Relaxed structures from a DFT study of an adlayer of SiCl on Si-terminated C49-TiSi2(021) (axes a < c < b)

They can include metastable forms and reference structures, such as a clean host or a free molecule. Learned potentials proposed many of the starting structures, and made any amorphous part.

A slab (Cl12Si72Ti30), relaxed in rev-vdW-DF2 with the first 50 atoms held:
114
Lattice="11.7086 0 0 -1.6479 11.592 0 0 0 27.5" pbc="T T F"
Si 1.822 2.099 6
Si 10.859 4.418 6
Si 8.188 6.736 6
Si 5.517 9.055 6
Si 2.845 11.373 6
Si 8.806 2.053 6.371
Si 6.135 4.371 6.371
Si 3.464 6.689 6.371
Si 0.793 9.008 6.371
Si 9.83 11.326 6.371
Ti 7.108 0.096 7.026
Ti 4.437 2.414 7.026
Ti 1.766 4.732 7.026
Ti -0.906 7.051 7.026
Ti 8.132 9.369 7.026
Ti 11.299 2.226 7.299
Ti 8.627 4.544 7.299
Ti 5.956 6.863 7.299
Ti 3.285 9.181 7.299
Ti 0.614 11.499 7.299
Si 9.6 0.269 7.954
Si 6.929 2.587 7.954
Si 4.258 4.906 7.954
Si 1.586 7.224 7.954
Si -1.085 9.543 7.954
Si 4.876 0.222 8.325
Si 2.205 2.541 8.325
Si -0.466 4.859 8.325
Si 8.571 7.177 8.325
Si 5.9 9.496 8.325
Si 0.732 0.844 9.162
Si 9.77 3.162 9.162
Si 7.098 5.481 9.162
Si 4.427 7.799 9.162
Si 1.756 10.117 9.162
Si 7.717 0.797 9.533
Si 5.045 3.115 9.533
Si 2.374 5.434 9.533
Si -0.297 7.752 9.533
Si 8.74 10.07 9.533
Ti 3.347 1.158 10.188
Ti 0.676 3.477 10.188
Ti 9.713 5.795 10.188
Ti 7.042 8.114 10.188
Ti 4.371 10.432 10.188
Ti 10.209 0.97 10.46
Ti 7.538 3.289 10.46
Ti 4.866 5.607 10.46
Ti 2.195 7.926 10.46
Ti -0.476 10.244 10.46
Si 5.832 1.354 11.079
Si 3.182 3.653 11.129
Si 0.513 5.987 11.141
Si 9.535 8.301 11.129
Si 6.886 10.601 11.079
Si 1.115 1.291 11.494
Si 10.16 3.611 11.491
Si 7.487 5.922 11.494
Si 4.823 8.231 11.493
Si 2.128 10.57 11.493
Si 8.713 1.946 12.338
Si 6.02 4.263 12.338
Si 9.739 11.197 12.338
Si 3.332 6.59 12.403
Si 0.712 8.864 12.403
Si 4.986 11.141 12.549
Si 1.303 4.166 12.704
Si 10.306 6.513 12.704
Si 3.964 1.834 12.752
Si 7.624 8.819 12.751
Ti 3.293 9.191 13.287
Ti 11.278 2.18 13.376
Ti 8.585 4.516 13.376
Ti 5.974 6.843 13.39
Ti 0.59 11.514 13.39
Ti 6.48 2.036 13.51
Ti 7.469 11.339 13.509
Ti 3.776 4.35 13.603
Ti 10.141 8.988 13.603
Ti 1.094 6.657 13.797
Si -0.64 4.659 14.095
Si 4.917 0.011 14.276
Si 5.687 9.508 14.277
Si 2.023 2.426 14.358
Si 8.483 6.981 14.356
Si 6.32 4.556 14.685
Si 9.985 11.536 14.685
Si 8.774 2.014 14.757
Si 3.849 6.763 14.752
Si 0.812 9.399 14.752
Si 7.195 0.2 15.306
Si 4.902 2.704 15.519
Si 8.357 9.861 15.515
Si 2.467 4.843 15.694
Si -0.897 7.765 15.696
Si 2.671 8.473 15.727
Si 3.265 0.864 15.755
Si 6.758 7.986 15.753
Si 0.314 3 16.048
Si 9.287 5.369 16.045
Si 0.155 5.581 16.119
Si 9.695 3.077 16.585
Cl 5.355 11.571 17.347
Cl 5.715 3.04 17.436
Cl 8.566 10.721 17.431
Cl 3.223 5.063 17.619
Cl 5.86 7.993 17.614
Cl -0.785 8.544 17.62
Cl 1.738 11.567 17.616
Cl 1.008 2.092 17.809
Cl 8.284 5.928 17.803
Cl 2.588 8.38 17.775
Cl 0.092 5.507 18.236
Cl 9.207 2.514 18.504

A slab (Cl15Si75Ti30), relaxed in rev-vdW-DF2 with the first 50 atoms held:
120
Lattice="11.7086 0 0 -1.6479 11.592 0 0 0 27.5" pbc="T T F"
Si 1.822 2.099 6
Si 10.859 4.418 6
Si 8.188 6.736 6
Si 5.517 9.055 6
Si 2.845 11.373 6
Si 8.806 2.053 6.371
Si 6.135 4.371 6.371
Si 3.464 6.689 6.371
Si 0.793 9.008 6.371
Si 9.83 11.326 6.371
Ti 7.108 0.096 7.026
Ti 4.437 2.414 7.026
Ti 1.766 4.732 7.026
Ti -0.906 7.051 7.026
Ti 8.132 9.369 7.026
Ti 11.299 2.226 7.299
Ti 8.627 4.544 7.299
Ti 5.956 6.863 7.299
Ti 3.285 9.181 7.299
Ti 0.614 11.499 7.299
Si 9.6 0.269 7.954
Si 6.929 2.587 7.954
Si 4.258 4.906 7.954
Si 1.586 7.224 7.954
Si -1.085 9.543 7.954
Si 4.876 0.222 8.325
Si 2.205 2.541 8.325
Si -0.466 4.859 8.325
Si 8.571 7.177 8.325
Si 5.9 9.496 8.325
Si 0.732 0.844 9.162
Si 9.77 3.162 9.162
Si 7.098 5.481 9.162
Si 4.427 7.799 9.162
Si 1.756 10.117 9.162
Si 7.717 0.797 9.533
Si 5.045 3.115 9.533
Si 2.374 5.434 9.533
Si -0.297 7.752 9.533
Si 8.74 10.07 9.533
Ti 3.347 1.158 10.188
Ti 0.676 3.477 10.188
Ti 9.713 5.795 10.188
Ti 7.042 8.114 10.188
Ti 4.371 10.432 10.188
Ti 10.209 0.97 10.46
Ti 7.538 3.289 10.46
Ti 4.866 5.607 10.46
Ti 2.195 7.926 10.46
Ti -0.476 10.244 10.46
Si 5.852 1.342 11.111
Si 3.18 3.661 11.111
Si 0.509 5.979 11.111
Si 9.546 8.297 11.111
Si 6.875 10.616 11.111
Si 1.119 1.291 11.486
Si 10.156 3.609 11.486
Si 7.485 5.928 11.486
Si 4.814 8.246 11.486
Si 2.143 10.565 11.486
Si 8.704 1.92 12.351
Si 6.033 4.239 12.351
Si 3.361 6.557 12.351
Si 0.69 8.876 12.35
Si 9.727 11.194 12.35
Si 3.923 1.824 12.703
Si 1.252 4.142 12.704
Si 10.289 6.461 12.703
Si 7.618 8.779 12.703
Si 4.947 11.098 12.704
Ti 11.258 2.181 13.302
Ti 8.586 4.499 13.302
Ti 5.915 6.817 13.302
Ti 3.244 9.136 13.302
Ti 0.572 11.454 13.302
Ti 6.463 2.006 13.598
Ti 3.793 4.323 13.598
Ti 1.121 6.643 13.598
Ti 10.158 8.961 13.598
Ti 7.488 11.278 13.598
Si 4.714 0.062 14.248
Si 2.043 2.38 14.248
Si -0.628 4.699 14.248
Si 8.409 7.017 14.248
Si 5.738 9.335 14.248
Si 8.94 2.194 14.735
Si 6.269 4.513 14.734
Si 3.597 6.83 14.735
Si 0.926 9.149 14.734
Si 9.963 11.468 14.734
Si 7.375 0.014 15.548
Si 4.7 2.331 15.547
Si 2.031 4.649 15.549
Si -0.641 6.969 15.547
Si 8.394 9.287 15.547
Si 0.643 1.048 16.677
Si 3.003 1.067 16.711
Si 0.332 3.386 16.71
Si 9.68 3.367 16.676
Si 7.009 5.685 16.677
Si 9.369 5.704 16.709
Si 4.338 8.004 16.675
Si 6.698 8.023 16.712
Si 1.667 10.322 16.676
Si 4.027 10.341 16.706
Cl 6.155 2.246 17.131
Cl 3.485 4.565 17.133
Cl 0.813 6.883 17.132
Cl 9.851 9.201 17.13
Cl 7.18 11.52 17.133
Cl 0.019 0.473 18.576
Cl 9.056 2.792 18.576
Cl 6.385 5.11 18.576
Cl 3.714 7.43 18.575
Cl 1.043 9.747 18.575
Cl 3.339 1.568 18.718
Cl 0.669 3.884 18.718
Cl 9.705 6.204 18.717
Cl 7.035 8.523 18.72
Cl 4.363 10.841 18.714

A slab (Cl15Si75Ti30), relaxed in rev-vdW-DF2 with the first 50 atoms held:
120
Lattice="11.7086 0 0 -1.6479 11.592 0 0 0 27.5" pbc="T T F"
Si 1.822 2.099 6
Si 10.859 4.418 6
Si 8.188 6.736 6
Si 5.517 9.055 6
Si 2.845 11.373 6
Si 8.806 2.053 6.371
Si 6.135 4.371 6.371
Si 3.464 6.689 6.371
Si 0.793 9.008 6.371
Si 9.83 11.326 6.371
Ti 7.108 0.096 7.026
Ti 4.437 2.414 7.026
Ti 1.766 4.732 7.026
Ti -0.906 7.051 7.026
Ti 8.132 9.369 7.026
Ti 11.299 2.226 7.299
Ti 8.627 4.544 7.299
Ti 5.956 6.863 7.299
Ti 3.285 9.181 7.299
Ti 0.614 11.499 7.299
Si 9.6 0.269 7.954
Si 6.929 2.587 7.954
Si 4.258 4.906 7.954
Si 1.586 7.224 7.954
Si -1.085 9.543 7.954
Si 4.876 0.222 8.325
Si 2.205 2.541 8.325
Si -0.466 4.859 8.325
Si 8.571 7.177 8.325
Si 5.9 9.496 8.325
Si 0.732 0.844 9.162
Si 9.77 3.162 9.162
Si 7.098 5.481 9.162
Si 4.427 7.799 9.162
Si 1.756 10.117 9.162
Si 7.717 0.797 9.533
Si 5.045 3.115 9.533
Si 2.374 5.434 9.533
Si -0.297 7.752 9.533
Si 8.74 10.07 9.533
Ti 3.347 1.158 10.188
Ti 0.676 3.477 10.188
Ti 9.713 5.795 10.188
Ti 7.042 8.114 10.188
Ti 4.371 10.432 10.188
Ti 10.209 0.97 10.46
Ti 7.538 3.289 10.46
Ti 4.866 5.607 10.46
Ti 2.195 7.926 10.46
Ti -0.476 10.244 10.46
Si 5.828 1.341 11.133
Si 3.176 3.655 11.139
Si 0.503 5.965 11.121
Si 9.537 8.289 11.105
Si 6.864 10.612 11.115
Si 1.111 1.28 11.483
Si 10.148 3.596 11.49
Si 7.468 5.903 11.472
Si 4.817 8.228 11.466
Si 2.118 10.557 11.465
Si 0.64 8.85 12.243
Si 8.665 1.885 12.303
Si 6.005 4.198 12.317
Si 9.709 11.184 12.347
Si 3.357 6.562 12.377
Si 10.318 6.528 12.706
Si 7.684 8.783 12.714
Si 3.919 1.868 12.836
Si 1.331 4.165 12.82
Si 4.94 11.161 12.752
Ti 8.602 4.574 13.344
Ti 5.949 6.836 13.334
Ti 3.277 9.133 13.292
Ti 0.574 11.439 13.324
Ti 11.281 2.206 13.369
Ti 10.164 8.991 13.519
Ti 6.447 2.052 13.587
Ti 3.836 4.389 13.558
Ti 1.096 6.702 13.58
Ti 7.482 11.319 13.642
Si 5.846 9.387 14.127
Si -0.569 4.846 14.296
Si 8.432 7.007 14.347
Si 2.984 11.553 14.267
Si 2.046 2.392 14.398
Si 0.993 9.086 14.53
Si 8.937 2.327 14.612
Si 6.334 4.574 14.668
Si 9.847 11.56 14.679
Si 3.756 6.96 14.752
Si 3.747 9.408 15.724
Si 11.007 2.845 15.793
Si 9.213 4.405 15.791
Si 6.086 7.374 15.783
Si 7.882 0.647 15.909
Si -0.126 10.655 15.886
Si 7.7 10.225 16.083
Si 5.561 0.821 16.18
Si 0.361 6.616 16.186
Si 5.224 3.188 16.287
Si 2.87 3.575 16.328
Si 8.791 8.133 16.398
Si 2.607 5.93 16.505
Si -0.656 8.592 16.952
Si 5.703 9.37 16.989
Cl 5.831 6.023 17.334
Cl 2.327 9.145 17.266
Cl 2.146 0.23 17.457
Cl 11.369 2.252 17.701
Cl 8.534 4.547 17.697
Cl 8.281 1.355 17.837
Cl 8.842 10.839 17.81
Cl -0.196 5.484 17.892
Cl 5.224 0.27 18.153
Cl 2.553 3.104 18.333
Cl 5.732 3.332 18.326
Cl 8.344 7.584 18.38
Cl 2.997 6.355 18.523
Cl -0.385 8.819 19.001
Cl 5.415 9.152 19.026

A slab (Cl15Si75Ti30), relaxed in rev-vdW-DF2 with the first 50 atoms held:
120
Lattice="11.7086 0 0 -1.6479 11.592 0 0 0 27.5" pbc="T T F"
Si 1.822 2.099 6
Si 10.859 4.418 6
Si 8.188 6.736 6
Si 5.517 9.055 6
Si 2.845 11.373 6
Si 8.806 2.053 6.371
Si 6.135 4.371 6.371
Si 3.464 6.689 6.371
Si 0.793 9.008 6.371
Si 9.83 11.326 6.371
Ti 7.108 0.096 7.026
Ti 4.437 2.414 7.026
Ti 1.766 4.732 7.026
Ti -0.906 7.051 7.026
Ti 8.132 9.369 7.026
Ti 11.299 2.226 7.299
Ti 8.627 4.544 7.299
Ti 5.956 6.863 7.299
Ti 3.285 9.181 7.299
Ti 0.614 11.499 7.299
Si 9.6 0.269 7.954
Si 6.929 2.587 7.954
Si 4.258 4.906 7.954
Si 1.586 7.224 7.954
Si -1.085 9.543 7.954
Si 4.876 0.222 8.325
Si 2.205 2.541 8.325
Si -0.466 4.859 8.325
Si 8.571 7.177 8.325
Si 5.9 9.496 8.325
Si 0.732 0.844 9.162
Si 9.77 3.162 9.162
Si 7.098 5.481 9.162
Si 4.427 7.799 9.162
Si 1.756 10.117 9.162
Si 7.717 0.797 9.533
Si 5.045 3.115 9.533
Si 2.374 5.434 9.533
Si -0.297 7.752 9.533
Si 8.74 10.07 9.533
Ti 3.347 1.158 10.188
Ti 0.676 3.477 10.188
Ti 9.713 5.795 10.188
Ti 7.042 8.114 10.188
Ti 4.371 10.432 10.188
Ti 10.209 0.97 10.46
Ti 7.538 3.289 10.46
Ti 4.866 5.607 10.46
Ti 2.195 7.926 10.46
Ti -0.476 10.244 10.46
Si 5.852 1.342 11.11
Si 3.18 3.661 11.11
Si 0.509 5.979 11.11
Si 9.546 8.297 11.11
Si 6.875 10.616 11.11
Si 1.119 1.291 11.486
Si 10.157 3.61 11.486
Si 7.485 5.928 11.486
Si 4.813 8.246 11.486
Si 2.143 10.565 11.486
Si 6.032 4.239 12.349
Si 8.704 1.921 12.351
Si 3.361 6.557 12.351
Si 0.69 8.877 12.35
Si 9.727 11.194 12.35
Si 3.922 1.824 12.703
Si 1.252 4.143 12.704
Si 10.288 6.46 12.703
Si 7.617 8.779 12.704
Si 4.947 11.098 12.703
Ti 11.257 2.181 13.302
Ti 8.586 4.499 13.302
Ti 5.915 6.817 13.302
Ti 3.243 9.136 13.302
Ti 0.572 11.455 13.301
Ti 6.463 2.006 13.597
Ti 3.793 4.324 13.598
Ti 1.121 6.644 13.597
Ti 10.159 8.96 13.598
Ti 7.488 11.279 13.598
Si 4.715 0.063 14.246
Si 2.044 2.381 14.248
Si -0.627 4.701 14.248
Si 8.41 7.017 14.247
Si 5.739 9.337 14.247
Si 8.939 2.195 14.734
Si 6.268 4.514 14.734
Si 3.597 6.831 14.734
Si 0.925 9.15 14.734
Si 9.964 11.468 14.734
Si 7.37 0.016 15.546
Si 4.702 2.337 15.545
Si 2.03 4.652 15.547
Si -0.645 6.972 15.545
Si 8.396 9.288 15.547
Si 0.641 1.051 16.676
Si 3.002 1.07 16.702
Si 0.33 3.389 16.706
Si 9.678 3.368 16.676
Si 7.007 5.686 16.677
Si 9.368 5.706 16.706
Si 4.335 8.006 16.676
Si 6.695 8.024 16.704
Si 1.665 10.324 16.675
Si 4.025 10.344 16.707
Cl 6.153 2.251 17.13
Cl 3.482 4.568 17.131
Cl 0.811 6.886 17.127
Cl 9.847 9.205 17.132
Cl 7.177 11.523 17.128
Cl 0.013 0.48 18.574
Cl 9.05 2.796 18.574
Cl 6.38 5.115 18.575
Cl 3.708 7.433 18.574
Cl 1.036 9.753 18.573
Cl 3.337 1.57 18.711
Cl 0.664 3.89 18.714
Cl 9.704 6.207 18.714
Cl 7.03 8.526 18.712
Cl 4.36 10.844 18.715

A slab (Cl15Si75Ti30), relaxed in rev-vdW-DF2 with the first 50 atoms held:
120
Lattice="11.7086 0 0 -1.6479 11.592 0 0 0 27.5" pbc="T T F"
Si 1.822 2.099 6
Si 10.859 4.418 6
Si 8.188 6.736 6
Si 5.517 9.055 6
Si 2.845 11.373 6
Si 8.806 2.053 6.371
Si 6.135 4.371 6.371
Si 3.464 6.689 6.371
Si 0.793 9.008 6.371
Si 9.83 11.326 6.371
Ti 7.108 0.096 7.026
Ti 4.437 2.414 7.026
Ti 1.766 4.732 7.026
Ti -0.906 7.051 7.026
Ti 8.132 9.369 7.026
Ti 11.299 2.226 7.299
Ti 8.627 4.544 7.299
Ti 5.956 6.863 7.299
Ti 3.285 9.181 7.299
Ti 0.614 11.499 7.299
Si 9.6 0.269 7.954
Si 6.929 2.587 7.954
Si 4.258 4.906 7.954
Si 1.586 7.224 7.954
Si -1.085 9.543 7.954
Si 4.876 0.222 8.325
Si 2.205 2.541 8.325
Si -0.466 4.859 8.325
Si 8.571 7.177 8.325
Si 5.9 9.496 8.325
Si 0.732 0.844 9.162
Si 9.77 3.162 9.162
Si 7.098 5.481 9.162
Si 4.427 7.799 9.162
Si 1.756 10.117 9.162
Si 7.717 0.797 9.533
Si 5.045 3.115 9.533
Si 2.374 5.434 9.533
Si -0.297 7.752 9.533
Si 8.74 10.07 9.533
Ti 3.347 1.158 10.188
Ti 0.676 3.477 10.188
Ti 9.713 5.795 10.188
Ti 7.042 8.114 10.188
Ti 4.371 10.432 10.188
Ti 10.209 0.97 10.46
Ti 7.538 3.289 10.46
Ti 4.866 5.607 10.46
Ti 2.195 7.926 10.46
Ti -0.476 10.244 10.46
Si 5.842 1.335 11.108
Si 3.171 3.653 11.108
Si 0.499 5.971 11.108
Si 9.537 8.29 11.108
Si 6.865 10.608 11.108
Si 1.135 1.308 11.497
Si 10.172 3.626 11.497
Si 7.501 5.945 11.497
Si 4.83 8.263 11.497
Si 2.159 10.582 11.497
Si 8.733 1.968 12.364
Si 6.062 4.286 12.364
Si 3.391 6.605 12.364
Si 0.719 8.923 12.364
Si 9.757 11.241 12.364
Si 3.933 1.834 12.739
Si 1.262 4.152 12.739
Si 10.299 6.471 12.738
Si 7.628 8.789 12.738
Si 4.957 11.107 12.739
Ti 11.29 2.217 13.386
Ti 8.619 4.535 13.386
Ti 5.948 6.854 13.386
Ti 3.276 9.172 13.386
Ti 0.605 11.49 13.386
Ti 6.457 2.043 13.515
Ti 3.786 4.362 13.515
Ti 1.115 6.68 13.515
Ti 10.152 8.999 13.515
Ti 7.481 11.317 13.515
Si 4.824 0.162 14.418
Si 2.152 2.481 14.418
Si -0.519 4.799 14.418
Si 8.518 7.117 14.418
Si 5.847 9.436 14.418
Si 0.005 0.007 14.725
Si 9.043 2.326 14.725
Si 6.372 4.645 14.726
Si 3.7 6.963 14.725
Si 1.028 9.281 14.725
Si 7.548 0.603 15.251
Si 4.877 2.921 15.251
Si 2.206 5.239 15.251
Si -0.466 7.557 15.251
Si 8.571 9.876 15.251
Si 11.14 2.045 16.186
Si 8.469 4.363 16.186
Si 5.797 6.682 16.186
Si 3.126 9 16.186
Si 0.455 11.318 16.186
Si 1.678 1.935 16.828
Si 10.715 4.253 16.828
Si 8.044 6.572 16.828
Si 5.372 8.89 16.828
Si 2.701 11.208 16.828
Cl 7.163 0.161 17.255
Cl 4.492 2.479 17.255
Cl 1.82 4.798 17.255
Cl -0.851 7.116 17.256
Cl 8.187 9.434 17.256
Cl 10.208 0.97 17.731
Cl 7.537 3.289 17.731
Cl 4.865 5.607 17.731
Cl 2.194 7.926 17.731
Cl -0.477 10.244 17.731
Cl 1.77 2.041 18.911
Cl 10.807 4.359 18.911
Cl 8.135 6.678 18.911
Cl 5.464 8.996 18.911
Cl 2.793 11.315 18.911
